Relaxed structures from a DFT study of atomic F adsorbed on bare Ge(111), with adatoms and rest atoms (2×2)

They can include metastable forms and reference structures, such as a clean host or a free molecule. Learned potentials proposed many of the starting structures, and made any amorphous part.

A slab (FGe75H12, net moment 1 μB), relaxed in r2SCAN+rVV10 with the first 36 atoms held:
88
Lattice="13.8561 0 0 -6.928 11.9997 0 0 0 27" pbc="T T F"
H 0.021 0.011 5.003
H 6.934 0.01 5
H 3.463 1.998 5.003
H 10.391 2.024 5.003
H 0.006 4.01 5
H 6.949 4.011 5.003
H 3.463 6.024 5.003
H 10.391 5.998 5.003
H 0.021 8.011 5.003
H 6.934 8.01 5
H -3.465 10.024 5.003
H 3.463 9.998 5.003
Ge 0 0 6.544
Ge 6.928 0 6.544
Ge 3.464 2 6.544
Ge 10.392 2 6.544
Ge 0 4 6.544
Ge 6.928 4 6.544
Ge -3.464 6 6.544
Ge 3.464 6 6.544
Ge 0 8 6.544
Ge 6.928 8 6.544
Ge -3.464 10 6.544
Ge 3.464 10 6.544
Ge 4.619 0 7.36
Ge 11.547 0 7.36
Ge 1.155 2 7.36
Ge 8.083 2 7.36
Ge -2.309 4 7.36
Ge 4.619 4 7.36
Ge 1.155 6 7.36
Ge 8.083 6 7.36
Ge -2.309 8 7.36
Ge 4.619 8 7.36
Ge -5.773 10 7.36
Ge 1.155 10 7.36
Ge 4.705 -0.001 9.797
Ge 8.048 1.928 9.798
Ge 1.128 2.069 9.795
Ge -2.236 4.011 9.795
Ge 4.638 4.009 9.831
Ge 1.134 5.963 9.792
Ge 8.039 6.074 9.797
Ge -2.311 8.021 9.831
Ge 4.685 8.005 9.795
Ge 8.038 9.933 9.798
Ge 1.126 10.059 9.795
Ge 4.609 11.983 9.83
Ge 9.231 4.002 10.237
Ge -4.613 11.995 10.237
Ge 2.316 8.011 10.315
Ge 5.766 2.017 10.73
Ge 12.687 1.975 10.677
Ge 2.341 4.013 10.694
Ge -1.159 6.034 10.693
Ge 5.763 5.997 10.74
Ge -4.6 8.002 10.73
Ge -1.152 9.99 10.74
Ge 5.764 10.01 10.742
Ge 2.323 11.996 10.742
Ge 9.217 4.009 12.624
Ge -4.601 11.987 12.625
Ge 2.32 8.019 12.691
Ge 5.88 1.853 13.233
Ge 12.691 1.982 13.167
Ge 2.352 4.039 13.185
Ge -1.143 6.056 13.185
Ge 5.837 6.153 13.242
Ge 9.057 8.019 13.233
Ge 5.815 9.84 13.245
Ge -1.053 10.131 13.242
Ge 2.151 11.955 13.245
Ge 3.44 1.879 13.79
Ge 10.28 2.08 13.789
Ge 0.005 4.008 13.827
Ge 7.016 4.012 13.774
Ge 10.3 5.918 13.79
Ge -3.498 10.082 13.774
Ge -6.803 11.943 13.789
Ge 3.425 6.166 13.907
Ge 0.164 8.049 13.907
Ge 3.399 9.887 13.899
Ge 6.922 8 14.486
Ge 0.004 11.994 14.486
Ge 9.224 4.004 15.225
Ge -4.608 11.99 15.225
Ge 2.319 8.016 15.469
F -0.008 3.989 15.594

A slab (FGe75H12, net moment 1 μB), relaxed in r2SCAN+rVV10 with the first 36 atoms held:
88
Lattice="13.8561 0 0 -6.928 11.9997 0 0 0 27" pbc="T T F"
H 0.021 0.011 5.003
H 6.934 0.01 5
H 3.463 1.998 5.003
H 10.391 2.024 5.003
H 0.006 4.01 5
H 6.949 4.011 5.003
H 3.463 6.024 5.003
H 10.391 5.998 5.003
H 0.021 8.011 5.003
H 6.934 8.01 5
H -3.465 10.024 5.003
H 3.463 9.998 5.003
Ge 0 0 6.544
Ge 6.928 0 6.544
Ge 3.464 2 6.544
Ge 10.392 2 6.544
Ge 0 4 6.544
Ge 6.928 4 6.544
Ge -3.464 6 6.544
Ge 3.464 6 6.544
Ge 0 8 6.544
Ge 6.928 8 6.544
Ge -3.464 10 6.544
Ge 3.464 10 6.544
Ge 4.619 0 7.36
Ge 11.547 0 7.36
Ge 1.155 2 7.36
Ge 8.083 2 7.36
Ge -2.309 4 7.36
Ge 4.619 4 7.36
Ge 1.155 6 7.36
Ge 8.083 6 7.36
Ge -2.309 8 7.36
Ge 4.619 8 7.36
Ge -5.773 10 7.36
Ge 1.155 10 7.36
Ge 4.65 0.007 9.814
Ge 8.021 1.934 9.81
Ge 1.159 2.003 9.793
Ge -2.244 4.026 9.776
Ge 4.659 4.004 9.817
Ge 1.109 5.961 9.776
Ge 8.044 6.074 9.789
Ge -2.303 8 9.849
Ge 4.715 8.027 9.81
Ge 8.07 9.98 9.814
Ge 1.119 10.077 9.789
Ge 4.606 11.972 9.817
Ge 9.227 4.001 10.232
Ge 2.32 8.012 10.232
Ge -4.605 11.984 10.537
Ge 12.68 1.987 10.558
Ge 2.339 4.016 10.557
Ge 9.25 0.007 10.734
Ge 5.769 5.998 10.732
Ge -4.611 7.999 10.704
Ge -1.15 9.997 10.704
Ge 5.738 2.006 10.778
Ge -1.15 6 10.763
Ge 5.794 10.038 10.78
Ge 9.211 3.994 12.618
Ge 2.353 8.038 12.618
Ge 2.318 0.006 12.959
Ge 12.667 2.031 12.993
Ge 2.313 4.058 12.992
Ge 5.892 6.175 13.242
Ge 9.102 7.95 13.186
Ge -1.03 10.099 13.186
Ge 2.111 11.998 13.243
Ge 5.809 1.89 13.318
Ge -1.08 5.892 13.313
Ge 5.867 9.924 13.322
Ge 10.302 2.085 13.736
Ge 3.45 6.131 13.732
Ge 7.032 4.014 13.782
Ge 10.326 5.872 13.814
Ge 0.161 8.001 13.809
Ge 3.413 9.93 13.788
Ge -3.43 9.956 13.752
Ge 0.049 0.127 13.918
Ge 3.343 2.033 13.916
Ge 0.113 3.819 14.003
Ge 6.979 8.02 14.502
Ge -0.033 11.973 14.5
Ge 9.244 3.981 15.217
Ge 2.334 7.99 15.217
Ge 1.204 1.93 15.526
F -3.513 10.097 15.514
